Relaxed surfaces of NbW3N4O12H16 (I-4m2)

Miller indices refer to the conventional cell with roughly a = 8.0 Å, c = 7.8 Å. A slab's termination, or an adsorbate's site, needn't be the most stable one. Unless it was free, the lattice is the bulk crystal's, which may come from another functional.

A (100) slab (48 H, 12 N, 3 Nb, 36 O and 9 W atoms), relaxed in r2SCAN with the first 36 atoms held:
108
Lattice="7.8537 0 0 0 8.0084 0 0 0 25.6179" pbc="T T F"
H 2.565 1.998 11.398
H 6.483 2.005 11.394
H 2.565 6.01 11.398
H 6.483 6.003 11.394
O 0.016 0 12.182
O 3.94 0 12.22
H 1.362 1.178 12.218
H 5.298 1.175 12.225
N 1.963 2.001 12.221
N 5.89 2.003 12.222
H 1.371 2.83 12.218
H 5.289 2.826 12.225
O 0.013 4.004 12.224
H 1.371 5.179 12.218
H 5.289 5.182 12.225
N 1.963 6.007 12.221
N 5.89 6.006 12.222
H 1.362 6.83 12.218
H 5.298 6.834 12.225
O 3.942 4.004 12.261
H 2.556 1.999 13.049
H 6.492 2.006 13.046
H 2.556 6.01 13.049
H 6.492 6.002 13.046
Nb 0 0 14.224
O 2.004 0 14.224
W 3.927 0 14.224
O 5.849 0 14.224
O 3.914 2.004 14.224
O 7.838 2.041 14.224
W 0 4.004 14.224
O 1.963 4.004 14.224
W 3.927 4.004 14.224
O 5.89 4.004 14.224
O 3.914 6.004 14.224
O 7.838 5.967 14.224
H 6.277 2.023 7.023
H 6.277 5.986 7.023
H 2.413 2.028 7.075
H 2.413 5.98 7.075
N 1.847 2.016 7.912
N 5.729 2.028 7.873
H 5.084 2.881 7.95
H 5.084 5.127 7.95
N 1.847 5.993 7.912
N 5.729 5.981 7.873
H 1.239 1.162 7.984
H 5.131 1.171 7.968
H 1.223 2.859 7.984
H 1.223 5.15 7.984
H 1.239 6.846 7.984
H 5.131 6.838 7.968
O 0.062 4.004 8.348
O 4.023 4.004 8.281
O 0.098 0 8.363
O 4.001 0 8.356
H 2.493 2.025 8.711
H 6.386 2.052 8.658
H 2.493 5.984 8.711
H 6.386 5.956 8.658
O 1.967 0 10.235
W 3.839 0 10.173
O 5.898 0 10.227
W 7.769 0 10.18
O 3.866 1.956 10.191
O 7.801 1.999 10.199
O 1.917 4.004 10.227
Nb 3.898 4.004 10.152
O 5.935 4.004 10.232
W 7.829 4.004 10.173
O 7.801 6.01 10.199
O 3.866 6.052 10.191
H 6.644 2.035 15.536
H 6.644 5.974 15.536
H 2.751 2 15.569
H 2.751 6.009 15.569
H 5.361 1.178 16.144
H 5.361 6.831 16.144
H 1.422 1.187 16.158
H 1.435 2.829 16.15
H 5.325 2.82 16.192
H 1.435 5.179 16.15
H 5.325 5.188 16.192
H 1.422 6.821 16.158
O 0.019 0 16.279
O 3.937 0 16.26
N 2.013 2.005 16.281
N 5.931 2.007 16.273
O 0.015 4.004 16.263
O 3.945 4.004 16.306
N 2.013 6.003 16.281
N 5.931 6.002 16.273
H 2.413 2.001 17.22
H 6.372 1.985 17.194
H 2.413 6.007 17.22
H 6.372 6.023 17.194
W 0.024 0 18.142
W 3.951 0 18.127
W 0.015 4.004 18.13
Nb 3.943 4.004 18.191
O 1.97 0 18.291
O 5.915 0 18.289
O 0.011 1.981 18.287
O 0.011 6.028 18.287
O 3.934 1.942 18.364
O 1.92 4.004 18.394
O 5.964 4.004 18.397
O 3.934 6.067 18.364

A (110) slab (32 H, 8 N, 2 Nb, 24 O and 6 W atoms), relaxed in r2SCAN with the first 32 atoms held:
72
Lattice="6.8911 0 0 -2.4157 6.4538 0 0 0 26.132" pbc="T T F"
H 4.266 0.152 11.053
H 4.864 3.063 11.05
H -0.389 3.391 11.05
H 0.21 6.302 11.053
W 0 0 11.636
N 3.446 0 11.637
O 1.095 1.58 11.636
N -1.208 3.227 11.635
Nb 2.238 3.227 11.636
O 3.38 4.874 11.636
H 3.312 0.825 12.221
H 5.828 2.405 12.219
H -1.353 4.048 12.219
H 1.164 5.629 12.221
O 5.734 0.818 13.053
O 3.415 2.392 13.079
O 1.06 4.062 13.079
O -1.259 5.636 13.053
H 0.302 1.459 13.88
H 1.942 1.774 13.887
H 2.533 4.68 13.887
H 4.173 4.995 13.88
O 3.446 0 14.467
N 1.12 1.613 14.467
W 4.564 1.613 14.467
O -1.208 3.227 14.467
W -0.089 4.841 14.467
N 3.356 4.841 14.467
H 1.257 0.786 15.047
H 3.218 5.668 15.047
H 0.977 2.432 15.055
H 3.498 4.021 15.055
H 0.764 1.872 6.763
H 2.977 5.056 6.753
H 1.458 0.361 7.263
H 2.428 1.725 7.258
O 4.001 1.993 7.253
H 3.706 3.553 7.255
H 4.634 4.946 7.256
O -0.656 5.225 7.251
N 1.41 1.419 7.4
N 3.63 4.615 7.392
H 1.127 1.626 8.36
H 3.336 4.809 8.351
O -1.194 3.204 8.886
O 1.048 6.43 8.889
W 4.54 1.609 8.964
W -0.147 4.859 8.969
O 1.12 3.977 10.047
O 5.778 0.754 10.118
O 3.424 2.402 10.178
O -1.265 5.653 10.19
O 5.717 0.802 15.882
O -1.194 5.618 15.887
O 3.458 2.379 15.972
O 1.061 4.056 15.969
Nb 0.016 0.07 17.093
W 2.259 3.298 17.136
O 1.157 1.599 17.221
O 3.436 4.776 17.236
H 3.281 0.048 17.958
H -1.191 3.328 18.156
O 1.879 3.434 18.87
N 1.102 6.39 18.939
O 6.269 0.431 18.968
N -0.794 3.018 19.042
H 5.335 0.128 19.104
H 6.096 1.924 19.076
H 0.228 3.275 19.076
H 1.146 5.394 19.135
H 2.78 0.369 19.48
H 5.566 3.43 19.801

A (112) slab (64 H, 16 N, 4 Nb, 48 O and 12 W atoms), relaxed in r2SCAN:
144
Lattice="6.8911 0 0 0 11.3255 0 0 0 29.3429" pbc="T T F"
H 5.912 8.548 6.827
O 2.582 8.532 6.956
H 4.293 8.888 7.169
N 5.281 8.977 7.497
H 3.485 5.082 7.661
H 5.562 9.988 7.661
H 2.34 0.358 7.812
H 3.986 0.458 8.091
O 5.996 0.188 8.256
H 1.967 4.915 8.444
H 5.371 8.487 8.393
N 3.058 0.564 8.493
N 3.021 4.971 8.554
W 1.859 8.443 8.559
O 0.383 4.482 8.694
O 0.745 7.07 8.73
O 0.876 9.877 8.938
H 3.289 4.014 9.059
H 3.27 5.741 9.173
H 3.213 1.978 9.281
H 2.958 11.234 9.261
O 3.368 2.816 9.827
O 3.188 8.299 9.754
Nb 6.612 5.493 10.029
W 6.358 11.217 9.973
H 0.763 3.084 10.104
O 5.434 7.073 10.479
O 5.394 9.798 10.548
O 5.457 1.319 10.688
O 5.437 4.221 10.745
H 1.247 9.282 10.957
O 0.94 0.014 11.134
H 1.267 1.785 11.069
N 0.974 2.769 11.06
H 0.061 8.085 11.076
H 1.726 3.349 11.438
O 0.98 5.585 11.4
W 4.34 2.769 11.545
H 1.649 7.755 11.54
W 4.328 8.32 11.533
N 0.922 8.469 11.474
H 0.149 2.867 11.652
O 3.233 1.368 12.232
O 3.227 9.769 12.184
O 3.194 4.152 12.286
O 3.208 6.966 12.261
H 5.75 0.622 12.39
H 5.795 6.31 12.44
H 0.769 8.839 12.437
H 4.693 5.127 12.792
H 4.729 10.704 12.792
O 5.457 8.372 13.024
Nb 2.115 11.281 13.021
O 5.519 2.761 13.05
W 2.066 5.569 13.111
N 5.534 5.601 13.113
N 5.546 11.24 13.085
H 6.306 4.94 13.228
H 6.365 10.632 13.246
O 0.899 1.355 13.834
H 3.289 8.991 13.822
O 0.837 9.791 13.8
H 3.337 3.359 13.887
O 0.901 4.156 13.859
O 0.889 6.98 13.883
H 5.362 0.404 13.966
H 5.378 6.064 14.013
H 2.385 2.172 14.512
H 2.324 7.838 14.5
W 6.662 2.75 14.647
O 3.189 11.23 14.642
N 3.205 2.753 14.692
O 3.168 5.567 14.701
N 3.152 8.416 14.651
W 6.586 8.413 14.696
H 4.033 2.175 14.843
H 3.972 7.835 14.831
H 0.979 0.401 15.33
H 0.995 6.066 15.377
O 5.468 1.317 15.459
H 3.068 3.328 15.521
O 5.52 4.128 15.543
O 5.458 7.018 15.509
H 3.02 9.022 15.456
O 5.456 9.819 15.484
H 6.883 4.969 16.097
H 0.051 10.603 16.115
W 4.291 11.232 16.232
N 0.823 11.264 16.23
O 0.9 2.709 16.319
N 0.811 5.577 16.257
Nb 4.242 5.618 16.322
O 0.838 8.424 16.292
H 1.628 5.042 16.551
H 1.664 10.789 16.551
H 0.562 0.647 16.903
H 5.588 3.177 16.906
H 0.607 6.284 16.953
O 3.149 1.303 17.082
O 3.124 7.03 17.11
O 3.163 9.815 17.057
O 3.13 4.106 17.159
H 6.207 8.53 17.691
H 4.708 2.092 17.803
W 2.029 2.658 17.81
W 2.017 8.432 17.798
N 5.435 2.807 17.868
H 4.631 9.011 17.905
O 5.377 11.247 17.943
O 5.417 5.677 18.209
H 6.296 2.422 18.267
H 5.09 7.447 18.274
N 5.383 8.432 18.283
H 5.11 3.619 18.386
O 0.92 9.884 18.598
O 0.9 6.982 18.655
O 0.963 4.135 18.795
O 0.923 1.41 18.864
H 5.594 8.746 19.239
Nb 6.636 11.156 19.313
W 6.89 5.554 19.37
O 2.989 8.479 19.516
O 3.169 2.636 19.589
H 3.399 5.571 20.082
H 3.144 7.641 20.062
H 3.087 0.078 20.17
H 3.068 9.677 20.284
O 5.481 4.214 20.405
O 5.612 1.408 20.612
O 5.974 10.144 20.649
W 4.498 2.78 20.784
N 3.299 6.226 20.85
N 3.336 10.634 20.789
H 0.986 2.824 20.95
H 4.39 10.577 20.899
O 0.361 5.851 21.087
H 2.371 6.121 21.252
H 4.017 6.021 21.531
H 0.795 4.325 21.682
H 2.872 10.745 21.682
N 1.076 3.315 21.846
H 2.064 3.225 22.174
O 3.775 2.869 22.387
H 0.445 2.886 22.516

A (001) slab (48 H, 12 N, 3 Nb, 36 O and 9 W atoms), relaxed in r2SCAN with the first 36 atoms held:
108
Lattice="8.0084 0 0 0 8.0084 0 0 0 25.2141" pbc="T T F"
Nb 0 0 11.332
O 2.041 0 11.348
W 4.004 0 11.333
O 5.967 0 11.348
O 0 2.041 11.317
O 4.004 2 11.32
W 0 4.004 11.332
O 2 4.004 11.345
W 4.004 4.004 11.332
O 6.008 4.004 11.345
O 0 5.967 11.317
O 4.004 6.008 11.32
H 2.006 1.178 12.694
H 6.002 1.178 12.694
H 2.005 2.83 12.704
H 6.003 2.83 12.704
H 2.005 5.179 12.704
H 6.003 5.179 12.704
H 2.006 6.83 12.694
H 6.002 6.83 12.694
O 0 0 13.337
O 4.004 0 13.296
N 2.003 2.001 13.296
N 6.006 2.001 13.296
O 0 4.004 13.296
O 4.004 4.004 13.255
N 2.003 6.007 13.296
N 6.006 6.007 13.296
H 1.175 1.999 13.888
H 2.826 1.998 13.897
H 5.182 1.998 13.897
H 6.834 1.999 13.888
H 1.175 6.01 13.888
H 2.826 6.01 13.897
H 5.182 6.01 13.897
H 6.834 6.01 13.888
O 4.004 1.93 7.263
O 0 1.986 7.308
O 1.953 4.004 7.302
O 6.056 4.004 7.302
O 0 6.022 7.308
O 4.004 6.079 7.263
O 1.987 0 7.354
O 6.021 0 7.354
Nb 4.004 4.004 7.435
W 0 0 7.476
W 4.004 0 7.491
W 0 4.004 7.496
H 1.993 1.194 8.728
H 6.015 1.194 8.728
H 2.01 2.826 8.742
H 5.999 2.826 8.742
H 2.01 5.182 8.742
H 5.999 5.182 8.742
H 1.993 6.814 8.728
H 6.015 6.814 8.728
O 0 0 9.304
O 4.004 0 9.338
N 2.003 2.006 9.345
N 6.006 2.006 9.345
O 0 4.004 9.333
O 4.004 4.004 9.299
N 2.003 6.002 9.345
N 6.006 6.002 9.345
H 2.828 1.997 9.948
H 5.181 1.997 9.948
H 2.828 6.011 9.948
H 5.181 6.011 9.948
H 1.181 2.01 9.955
H 6.827 2.01 9.955
H 1.181 5.999 9.955
H 6.827 5.999 9.955
O 0 1.999 15.249
W 0 4.004 15.249
O 0 6.01 15.249
W 0 0 15.262
O 1.982 0 15.278
O 6.026 0 15.278
O 4.004 1.96 15.29
O 1.928 4.004 15.283
O 6.08 4.004 15.283
O 4.004 6.048 15.29
W 4.004 0 15.369
Nb 4.004 4.004 15.428
H 2.423 2.001 16.7
H 5.586 2.001 16.7
H 2.423 6.007 16.7
H 5.586 6.007 16.7
O 4.004 0 17.134
O 0 0 17.16
O 0 4.004 17.161
O 4.004 4.004 17.216
H 1.236 1.163 17.533
H 6.773 1.163 17.533
N 1.84 2.016 17.543
N 6.168 2.016 17.543
H 1.217 2.86 17.493
H 6.792 2.86 17.493
H 1.217 5.148 17.493
H 6.792 5.148 17.493
N 1.84 5.992 17.543
N 6.168 5.992 17.543
H 1.236 6.845 17.533
H 6.773 6.845 17.533
H 2.476 2.052 18.329
H 5.532 2.052 18.329
H 2.476 5.957 18.329
H 5.532 5.957 18.329

A (110) slab (64 H, 16 N, 4 Nb, 48 O and 12 W atoms), relaxed in r2SCAN with the first 64 atoms held:
144
Lattice="6.8911 0 0 2.0596 12.9075 0 0 0 26.132" pbc="T T F"
H 4.266 0.152 11.053
H 4.864 3.063 11.05
H 6.502 3.391 11.05
H 7.101 6.302 11.053
H 1.85 6.606 11.053
H 2.448 9.517 11.05
H 4.087 9.844 11.05
H 4.685 12.756 11.053
W 0 0 11.636
N 3.446 0 11.637
O 1.095 1.58 11.636
Nb 2.238 3.227 11.636
N 5.683 3.227 11.635
O 3.38 4.874 11.636
N 1.03 6.454 11.637
W 4.475 6.454 11.636
O 5.571 8.034 11.636
N 3.268 9.681 11.635
Nb 6.713 9.681 11.636
O 7.855 11.328 11.636
H 3.312 0.825 12.221
H 5.828 2.405 12.219
H 5.538 4.048 12.219
H 1.164 5.629 12.221
H 7.787 7.278 12.221
H 3.413 8.859 12.219
H 3.122 10.502 12.219
H 5.639 12.083 12.221
O 5.734 0.818 13.053
O 3.415 2.392 13.079
O 1.06 4.062 13.079
O 5.633 5.636 13.053
O 3.318 7.272 13.053
O 7.89 8.845 13.079
O 5.536 10.516 13.079
O 3.217 12.09 13.053
H 0.302 1.459 13.88
H 1.942 1.774 13.887
H 2.533 4.68 13.887
H 4.173 4.995 13.88
H 4.778 7.913 13.88
H 6.418 8.228 13.887
H 7.008 11.133 13.887
H 8.648 11.449 13.88
O 3.446 0 14.467
N 1.12 1.613 14.467
W 4.564 1.613 14.467
O 5.683 3.227 14.467
N 3.356 4.841 14.467
W 6.802 4.841 14.467
O 1.03 6.454 14.467
W 2.148 8.067 14.467
N 5.595 8.067 14.467
O 3.268 9.681 14.467
W 4.387 11.294 14.467
N 7.831 11.295 14.467
H 1.257 0.786 15.047
H 3.218 5.668 15.047
H 5.732 7.24 15.047
H 7.694 12.122 15.047
H 0.977 2.432 15.055
H 3.498 4.021 15.055
H 5.453 8.886 15.055
H 7.973 10.475 15.055
H 7.463 11.497 6.726
H 0.763 1.865 6.753
H 2.957 5.068 6.779
H 5.224 8.337 6.786
H 8.192 9.996 7.243
H 2.224 11.394 7.24
O 3.835 11.673 7.246
H 1.463 0.359 7.256
H 2.427 1.728 7.257
O 3.99 2.007 7.257
H 3.692 3.565 7.27
H 4.616 4.961 7.273
O 6.217 5.244 7.259
H 5.923 6.824 7.28
H 6.889 8.188 7.267
O 1.587 8.449 7.252
N 1.409 1.415 7.393
N 3.614 4.626 7.413
N 5.876 7.883 7.417
N 8.113 11.062 7.372
H 7.813 11.261 8.328
H 1.119 1.619 8.351
H 3.321 4.816 8.373
H 5.602 8.091 8.379
O 5.7 3.204 8.886
O 1.049 6.429 8.889
O 3.276 9.659 8.888
O 5.522 12.888 8.89
W 4.533 1.604 8.964
W 6.737 4.855 8.97
W 2.12 8.059 8.964
W 4.325 11.306 8.967
O 1.119 3.982 10.049
O 5.597 10.429 10.037
O 5.775 0.759 10.123
O 3.363 7.209 10.116
O 3.425 2.406 10.179
O 5.626 5.652 10.194
O 7.894 8.855 10.174
O 3.208 12.11 10.188
O 5.678 0.754 15.92
O 5.688 5.622 15.889
O 3.333 7.302 15.912
O 7.929 8.877 15.884
O 5.592 10.511 15.879
O 3.3 12.057 15.91
O 3.475 2.372 15.967
O 1.042 4.026 15.965
Nb 6.891 0.02 17.111
W 2.287 3.186 17.135
Nb 4.438 6.418 17.114
W 6.629 9.738 17.139
O 1.139 1.566 17.19
O 3.363 4.841 17.217
O 5.758 8.093 17.272
O 7.982 11.123 17.349
H 3.572 0.316 17.562
H 2.958 9.578 17.864
H 6.006 3.381 17.96
N 3.681 0.13 18.559
O 5.852 10.332 18.674
H 5.619 12.005 18.724
H 4.689 0.324 18.827
N 3.394 9.434 18.776
H 4.387 9.857 18.781
O 2.528 2.979 18.871
N 5.821 3.209 18.944
O 6.331 0.402 18.991
O 4.09 6.847 19.008
H 3.545 8.399 18.959
H 3.037 0.746 19.056
H 4.836 3.417 19.092
H 6.384 1.371 19.168
H 6.363 3.883 19.47
H 2.801 9.864 19.477
H 3.531 6.262 19.601
H 2.461 4.414 20.108
N 2.528 5.301 20.616
H 1.593 5.678 20.706
H 2.857 5.101 21.552
